Relaxed structures from a DFT study of Al(N(CH3)2)2Cp adsorbed on Al-terminated γ-TiAl(110)

They can include metastable forms and reference structures, such as a clean host or a free molecule. Learned potentials proposed many of the starting structures, and made any amorphous part.

A slab (Al65C9H17N2Ti48), relaxed in rev-vdW-DF2 with the first 64 atoms held:
141
Lattice="13.8647 0 0 -4.3372 13.1689 0 0 0 27.5" pbc="T T F"
Al 5.795 0.823 6
Al 12.727 0.823 6
Al 3.519 2.469 6
Al 10.452 2.469 6
Al 1.244 4.115 6
Al 8.177 4.115 6
Al -1.031 5.761 6
Al 5.901 5.761 6
Al 3.626 7.407 6
Al 10.559 7.407 6
Al 1.351 9.054 6
Al 8.283 9.054 6
Al -0.924 10.7 6
Al 6.008 10.7 6
Al -3.2 12.346 6
Al 3.733 12.346 6
Ti 3.466 0 7.404
Ti 10.399 0 7.404
Ti 1.191 1.646 7.404
Ti 8.123 1.646 7.404
Ti -1.084 3.292 7.404
Ti 5.848 3.292 7.404
Ti 3.573 4.938 7.404
Ti 10.505 4.938 7.404
Ti 1.298 6.584 7.404
Ti 8.23 6.584 7.404
Ti -0.978 8.23 7.404
Ti 5.955 8.23 7.404
Ti -3.253 9.877 7.404
Ti 3.679 9.877 7.404
Ti 1.404 11.523 7.404
Ti 8.337 11.523 7.404
Al 5.795 0.823 8.808
Al 12.727 0.823 8.808
Al 3.519 2.469 8.808
Al 10.452 2.469 8.808
Al 1.244 4.115 8.808
Al 8.177 4.115 8.808
Al -1.031 5.761 8.808
Al 5.901 5.761 8.808
Al 3.626 7.407 8.808
Al 10.559 7.407 8.808
Al 1.351 9.054 8.808
Al 8.283 9.054 8.808
Al -0.924 10.7 8.808
Al 6.008 10.7 8.808
Al -3.2 12.346 8.808
Al 3.733 12.346 8.808
Ti 3.466 0 10.212
Ti 10.399 0 10.212
Ti 1.191 1.646 10.212
Ti 8.123 1.646 10.212
Ti -1.084 3.292 10.212
Ti 5.848 3.292 10.212
Ti 3.573 4.938 10.212
Ti 10.505 4.938 10.212
Ti 1.298 6.584 10.212
Ti 8.23 6.584 10.212
Ti -0.978 8.23 10.212
Ti 5.955 8.23 10.212
Ti -3.253 9.877 10.212
Ti 3.679 9.877 10.212
Ti 1.404 11.523 10.212
Ti 8.337 11.523 10.212
Al 5.788 0.83 11.608
Al 10.447 2.44 11.649
Al 3.511 2.477 11.625
Al 1.243 4.119 11.629
Al 8.181 4.106 11.623
Al -1.026 5.76 11.629
Al 5.899 5.765 11.622
Al 3.63 7.42 11.632
Al 10.569 7.401 11.625
Al 8.292 9.048 11.607
Al 1.361 9.062 11.633
Al -0.919 10.698 11.623
Al -3.208 12.345 11.624
Al 12.703 0.807 11.651
Al 6.011 10.717 11.65
Al 3.749 12.354 11.651
Ti 1.168 1.64 13.043
Ti 8.117 1.652 13.04
Ti 5.846 3.311 13.029
Ti 12.776 3.281 13.044
Ti 10.511 4.911 13.043
Ti 3.574 4.959 13.048
Ti 8.237 6.559 13.014
Ti -0.959 8.235 13.049
Ti 5.972 8.237 13.04
Ti -3.234 9.877 13.03
Ti 1.408 11.544 13.045
Ti 8.346 11.516 13.046
Ti -0.894 13.167 13.016
Ti 1.311 6.602 13.057
Ti 3.698 9.905 13.067
Ti 6.04 13.132 13.247
Al 5.725 0.851 14.285
Al 3.5 2.479 14.344
Al 8.176 4.121 14.347
Al 10.574 7.389 14.345
Al 8.331 8.992 14.282
Al -3.191 12.343 14.346
Al 10.44 2.466 14.447
Al 1.24 4.119 14.355
Al -1.024 5.755 14.356
Al 5.909 5.771 14.352
Al 3.649 7.436 14.369
Al 1.37 9.083 14.371
Al -0.917 10.708 14.352
Al 12.733 0.805 14.464
Al 6.064 10.58 14.519
Al 3.609 12.372 14.527
Al 5.781 12.755 16.106
H 8.121 1.699 16.326
H 8.38 11.407 16.344
N 6.328 10.859 16.51
N 3.81 12.745 16.516
H -0.024 2.32 16.715
H 6.576 0.984 16.831
H 11.667 3.928 16.774
C 7.677 0.906 16.943
H 4.598 9.66 16.855
H 8.102 9.732 16.866
H 3.13 10.76 16.912
C 12.831 2.012 16.977
C 11.678 2.868 17.016
C 7.729 10.772 16.959
H 6.127 8.919 17.33
C 5.57 9.873 17.31
C 3.075 11.763 17.344
C 12.455 0.751 17.414
H 2.006 12.04 17.367
C 10.601 2.129 17.476
H 8.796 13.089 17.578
C 11.019 0.745 17.666
H 9.614 2.528 17.686
H 7.911 1.081 18.009
H 7.819 11.058 18.024
H 5.426 10.21 18.352
H 3.447 11.74 18.384
H 10.599 0.14 18.483

A slab (Al65C9H17N2Ti48), relaxed in rev-vdW-DF2 with the first 64 atoms held:
141
Lattice="13.8647 0 0 -4.3372 13.1689 0 0 0 27.5" pbc="T T F"
Al 5.795 0.823 6
Al 12.727 0.823 6
Al 3.519 2.469 6
Al 10.452 2.469 6
Al 1.244 4.115 6
Al 8.177 4.115 6
Al -1.031 5.761 6
Al 5.901 5.761 6
Al 3.626 7.407 6
Al 10.559 7.407 6
Al 1.351 9.054 6
Al 8.283 9.054 6
Al -0.924 10.7 6
Al 6.008 10.7 6
Al -3.2 12.346 6
Al 3.733 12.346 6
Ti 3.466 0 7.404
Ti 10.399 0 7.404
Ti 1.191 1.646 7.404
Ti 8.123 1.646 7.404
Ti -1.084 3.292 7.404
Ti 5.848 3.292 7.404
Ti 3.573 4.938 7.404
Ti 10.505 4.938 7.404
Ti 1.298 6.584 7.404
Ti 8.23 6.584 7.404
Ti -0.978 8.23 7.404
Ti 5.955 8.23 7.404
Ti -3.253 9.877 7.404
Ti 3.679 9.877 7.404
Ti 1.404 11.523 7.404
Ti 8.337 11.523 7.404
Al 5.795 0.823 8.808
Al 12.727 0.823 8.808
Al 3.519 2.469 8.808
Al 10.452 2.469 8.808
Al 1.244 4.115 8.808
Al 8.177 4.115 8.808
Al -1.031 5.761 8.808
Al 5.901 5.761 8.808
Al 3.626 7.407 8.808
Al 10.559 7.407 8.808
Al 1.351 9.054 8.808
Al 8.283 9.054 8.808
Al -0.924 10.7 8.808
Al 6.008 10.7 8.808
Al -3.2 12.346 8.808
Al 3.733 12.346 8.808
Ti 3.466 0 10.212
Ti 10.399 0 10.212
Ti 1.191 1.646 10.212
Ti 8.123 1.646 10.212
Ti -1.084 3.292 10.212
Ti 5.848 3.292 10.212
Ti 3.573 4.938 10.212
Ti 10.505 4.938 10.212
Ti 1.298 6.584 10.212
Ti 8.23 6.584 10.212
Ti -0.978 8.23 10.212
Ti 5.955 8.23 10.212
Ti -3.253 9.877 10.212
Ti 3.679 9.877 10.212
Ti 1.404 11.523 10.212
Ti 8.337 11.523 10.212
Al 5.799 0.828 11.616
Al 12.735 0.82 11.632
Al 3.525 2.489 11.647
Al 10.458 2.465 11.626
Al 1.256 4.123 11.626
Al 8.175 4.111 11.62
Al -1.037 5.763 11.625
Al 5.885 5.75 11.647
Al 3.623 7.394 11.625
Al 10.548 7.409 11.633
Al 8.28 9.045 11.639
Al 1.346 9.06 11.617
Al -0.93 10.709 11.632
Al 6.014 10.692 11.631
Al 3.74 12.342 11.624
Al -3.194 12.351 11.639
Ti 8.136 1.638 13.028
Ti -1.08 3.29 13.041
Ti 10.508 4.938 13.034
Ti 1.279 6.601 13.004
Ti -0.991 8.241 13.044
Ti 3.681 9.87 13.037
Ti 1.404 11.523 13.025
Ti 6.074 13.157 13.046
Ti 3.487 0.04 13.066
Ti 1.211 1.661 13.052
Ti 5.852 3.293 13.056
Ti 8.2 6.552 13.07
Ti 5.945 8.205 13.051
Ti 10.604 9.881 13.068
Ti 8.345 11.513 13.068
Ti 3.576 4.941 13.172
Al 5.831 0.8 14.314
Al 1.218 4.145 14.32
Al 8.205 4.089 14.324
Al 3.585 7.428 14.332
Al 1.346 9.075 14.329
Al 3.741 12.336 14.349
Al 12.741 0.826 14.365
Al 10.462 2.463 14.352
Al -1.036 5.767 14.353
Al 10.545 7.399 14.365
Al 8.266 9.025 14.381
Al -0.921 10.717 14.362
Al 6.005 10.681 14.365
Al -3.179 12.37 14.38
Al 3.545 2.44 14.57
Al 5.927 5.755 14.58
Al 3.759 4.789 16.143
N 3.639 2.794 16.543
N 5.565 5.596 16.546
H 1.399 7.29 16.579
H 5.709 2.325 16.698
H 1.505 2.721 16.71
H 6.836 3.9 16.801
H 4.651 7.527 16.759
H 6.417 7.5 16.995
H 2.343 1.229 17.165
C 4.769 2.142 17.235
C 2.402 2.331 17.216
C 5.482 6.94 17.177
H 4.612 1.049 17.274
H 1.571 4.759 17.284
C 6.6 4.852 17.294
H 7.531 5.447 17.336
C 1.977 6.889 17.41
C 2.368 5.48 17.529
H 4.873 2.511 18.271
H 2.378 2.638 18.274
H 6.273 4.65 18.329
H 5.313 6.845 18.259
C 2.389 7.566 18.533
H 2.268 8.633 18.72
C 2.972 5.376 18.867
H 3.336 4.457 19.326
C 3.011 6.629 19.432
H 3.448 6.88 20.398

A slab (Al65C9H17N2Ti48), relaxed in rev-vdW-DF2 with the first 64 atoms held:
141
Lattice="13.8647 0 0 -4.3372 13.1689 0 0 0 27.5" pbc="T T F"
Al 5.795 0.823 6
Al 12.727 0.823 6
Al 3.519 2.469 6
Al 10.452 2.469 6
Al 1.244 4.115 6
Al 8.177 4.115 6
Al -1.031 5.761 6
Al 5.901 5.761 6
Al 3.626 7.407 6
Al 10.559 7.407 6
Al 1.351 9.054 6
Al 8.283 9.054 6
Al -0.924 10.7 6
Al 6.008 10.7 6
Al -3.2 12.346 6
Al 3.733 12.346 6
Ti 3.466 0 7.404
Ti 10.399 0 7.404
Ti 1.191 1.646 7.404
Ti 8.123 1.646 7.404
Ti -1.084 3.292 7.404
Ti 5.848 3.292 7.404
Ti 3.573 4.938 7.404
Ti 10.505 4.938 7.404
Ti 1.298 6.584 7.404
Ti 8.23 6.584 7.404
Ti -0.978 8.23 7.404
Ti 5.955 8.23 7.404
Ti -3.253 9.877 7.404
Ti 3.679 9.877 7.404
Ti 1.404 11.523 7.404
Ti 8.337 11.523 7.404
Al 5.795 0.823 8.808
Al 12.727 0.823 8.808
Al 3.519 2.469 8.808
Al 10.452 2.469 8.808
Al 1.244 4.115 8.808
Al 8.177 4.115 8.808
Al -1.031 5.761 8.808
Al 5.901 5.761 8.808
Al 3.626 7.407 8.808
Al 10.559 7.407 8.808
Al 1.351 9.054 8.808
Al 8.283 9.054 8.808
Al -0.924 10.7 8.808
Al 6.008 10.7 8.808
Al -3.2 12.346 8.808
Al 3.733 12.346 8.808
Ti 3.466 0 10.212
Ti 10.399 0 10.212
Ti 1.191 1.646 10.212
Ti 8.123 1.646 10.212
Ti -1.084 3.292 10.212
Ti 5.848 3.292 10.212
Ti 3.573 4.938 10.212
Ti 10.505 4.938 10.212
Ti 1.298 6.584 10.212
Ti 8.23 6.584 10.212
Ti -0.978 8.23 10.212
Ti 5.955 8.23 10.212
Ti -3.253 9.877 10.212
Ti 3.679 9.877 10.212
Ti 1.404 11.523 10.212
Ti 8.337 11.523 10.212
Al 5.8 0.822 11.618
Al 12.737 0.827 11.637
Al 3.527 2.487 11.648
Al 10.464 2.468 11.63
Al 1.262 4.121 11.627
Al 8.179 4.111 11.619
Al 5.886 5.749 11.648
Al -1.04 5.766 11.611
Al 3.625 7.389 11.626
Al 10.544 7.412 11.63
Al 8.274 9.047 11.641
Al 1.344 9.06 11.612
Al -0.933 10.711 11.63
Al 6.007 10.69 11.637
Al 3.738 12.335 11.63
Al -3.196 12.356 11.641
Ti 8.143 1.633 13.03
Ti 10.519 4.948 13.036
Ti 1.279 6.596 12.984
Ti -0.999 8.246 13.021
Ti 1.399 11.506 13.035
Ti 3.486 0.037 13.068
Ti 1.215 1.674 13.063
Ti -1.06 3.317 13.055
Ti 5.857 3.287 13.054
Ti 8.2 6.555 13.069
Ti 5.936 8.2 13.062
Ti 3.663 9.846 13.054
Ti 10.594 9.889 13.063
Ti 8.338 11.521 13.07
Ti 6.075 13.16 13.051
Ti 3.577 4.935 13.181
Al 5.835 0.792 14.311
Al 8.216 4.088 14.315
Al -1.027 5.791 14.338
Al 1.324 9.04 14.338
Al 3.739 12.328 14.35
Al 12.743 0.838 14.367
Al 10.471 2.469 14.351
Al 1.222 4.168 14.358
Al 3.567 7.411 14.351
Al 10.546 7.41 14.36
Al 8.261 9.03 14.38
Al -0.931 10.71 14.359
Al 5.998 10.681 14.366
Al -3.184 12.374 14.38
Al 3.554 2.429 14.564
Al 5.947 5.745 14.568
Al 3.753 4.802 16.075
N 3.652 2.801 16.54
N 5.611 5.557 16.545
H 5.716 2.29 16.681
H 1.527 2.646 16.668
H 6.799 3.796 16.723
H 5.019 7.607 16.653
H 2.412 1.215 17.213
C 4.778 2.135 17.226
C 2.424 2.32 17.212
H -0.755 6.33 17.16
C 5.638 6.884 17.201
H 6.67 7.279 17.196
H 0.799 8.533 17.176
H 4.598 1.045 17.272
C 6.614 4.736 17.254
H 7.574 5.281 17.307
C 0.33 6.338 17.273
C 1.154 7.507 17.285
C 1.126 5.235 17.5
C 2.458 7.125 17.52
H 0.754 4.226 17.644
C 2.527 5.661 17.604
H 3.283 7.812 17.676
H 5.292 6.822 18.248
H 4.897 2.504 18.261
H 2.37 2.672 18.257
H 6.294 4.509 18.287
H 3.135 5.224 18.417

A slab (Al65C9H17N2Ti48), relaxed in rev-vdW-DF2 with the first 64 atoms held:
141
Lattice="13.8647 0 0 -4.3372 13.1689 0 0 0 27.5" pbc="T T F"
Al 5.795 0.823 6
Al 12.727 0.823 6
Al 3.519 2.469 6
Al 10.452 2.469 6
Al 1.244 4.115 6
Al 8.177 4.115 6
Al -1.031 5.761 6
Al 5.901 5.761 6
Al 3.626 7.407 6
Al 10.559 7.407 6
Al 1.351 9.054 6
Al 8.283 9.054 6
Al -0.924 10.7 6
Al 6.008 10.7 6
Al -3.2 12.346 6
Al 3.733 12.346 6
Ti 3.466 0 7.404
Ti 10.399 0 7.404
Ti 1.191 1.646 7.404
Ti 8.123 1.646 7.404
Ti -1.084 3.292 7.404
Ti 5.848 3.292 7.404
Ti 3.573 4.938 7.404
Ti 10.505 4.938 7.404
Ti 1.298 6.584 7.404
Ti 8.23 6.584 7.404
Ti -0.978 8.23 7.404
Ti 5.955 8.23 7.404
Ti -3.253 9.877 7.404
Ti 3.679 9.877 7.404
Ti 1.404 11.523 7.404
Ti 8.337 11.523 7.404
Al 5.795 0.823 8.808
Al 12.727 0.823 8.808
Al 3.519 2.469 8.808
Al 10.452 2.469 8.808
Al 1.244 4.115 8.808
Al 8.177 4.115 8.808
Al -1.031 5.761 8.808
Al 5.901 5.761 8.808
Al 3.626 7.407 8.808
Al 10.559 7.407 8.808
Al 1.351 9.054 8.808
Al 8.283 9.054 8.808
Al -0.924 10.7 8.808
Al 6.008 10.7 8.808
Al -3.2 12.346 8.808
Al 3.733 12.346 8.808
Ti 3.466 0 10.212
Ti 10.399 0 10.212
Ti 1.191 1.646 10.212
Ti 8.123 1.646 10.212
Ti -1.084 3.292 10.212
Ti 5.848 3.292 10.212
Ti 3.573 4.938 10.212
Ti 10.505 4.938 10.212
Ti 1.298 6.584 10.212
Ti 8.23 6.584 10.212
Ti -0.978 8.23 10.212
Ti 5.955 8.23 10.212
Ti -3.253 9.877 10.212
Ti 3.679 9.877 10.212
Ti 1.404 11.523 10.212
Ti 8.337 11.523 10.212
Al 5.806 0.813 11.629
Al 12.731 0.84 11.637
Al 3.53 2.46 11.609
Al 10.466 2.48 11.639
Al 1.246 4.126 11.643
Al 8.186 4.115 11.626
Al -1.02 5.767 11.643
Al 5.895 5.761 11.623
Al 3.605 7.395 11.639
Al 10.548 7.415 11.608
Al 1.346 9.026 11.641
Al 8.272 9.063 11.626
Al -0.922 10.693 11.622
Al 6.002 10.704 11.636
Al 3.736 12.342 11.638
Al -3.204 12.354 11.625
Ti 5.873 3.292 13.031
Ti 3.578 4.92 13.028
Ti 8.208 6.584 13.021
Ti -0.99 8.233 13.028
Ti 5.931 8.228 13.049
Ti -3.26 9.899 13.026
Ti -0.867 13.142 13.022
Ti 10.409 0.018 13.067
Ti 8.146 1.649 13.056
Ti 1.212 1.664 13.05
Ti -1.055 3.332 13.081
Ti 10.518 4.968 13.053
Ti 3.666 9.862 13.066
Ti 1.403 11.488 13.055
Ti 8.33 11.546 13.053
Ti 1.256 6.523 13.2
Al 5.81 0.807 14.349
Al 3.571 2.412 14.292
Al 5.905 5.757 14.347
Al 10.492 7.442 14.294
Al 8.267 9.067 14.347
Al -0.933 10.699 14.35
Al 12.75 0.857 14.375
Al 10.477 2.504 14.376
Al 8.188 4.126 14.355
Al 3.622 7.385 14.359
Al 1.326 9.026 14.39
Al 6 10.702 14.372
Al 3.733 12.339 14.374
Al -3.197 12.357 14.354
Al 1.314 4.023 14.55
Al -1.142 5.796 14.551
Al 1.007 6.195 16.222
H 3.621 4.967 16.382
H -0.878 8.321 16.372
N 1.596 4.309 16.532
N -0.949 6.19 16.523
H -2.486 7.657 16.758
H 2.312 9.402 16.831
H -0.108 3.08 16.893
H 3.43 3.268 16.863
C -1.398 7.537 16.94
H 12.254 4.206 16.957
C 3.002 4.283 16.982
C 0.866 3.308 17.34
H 1.44 2.365 17.355
C -1.69 5.22 17.361
H 11.102 5.486 17.353
H 3.091 6.918 17.396
C 2.08 7.284 17.631
C 1.865 8.735 17.57
H 3.081 4.555 18.049
H -1.209 7.685 18.014
H 0.722 3.645 18.381
H -1.336 5.235 18.406
C 1.113 9.119 18.656
C 1.465 6.869 18.898
H 0.765 10.129 18.867
H 1.482 5.858 19.304
C 0.859 7.964 19.474
H 0.278 7.96 20.395
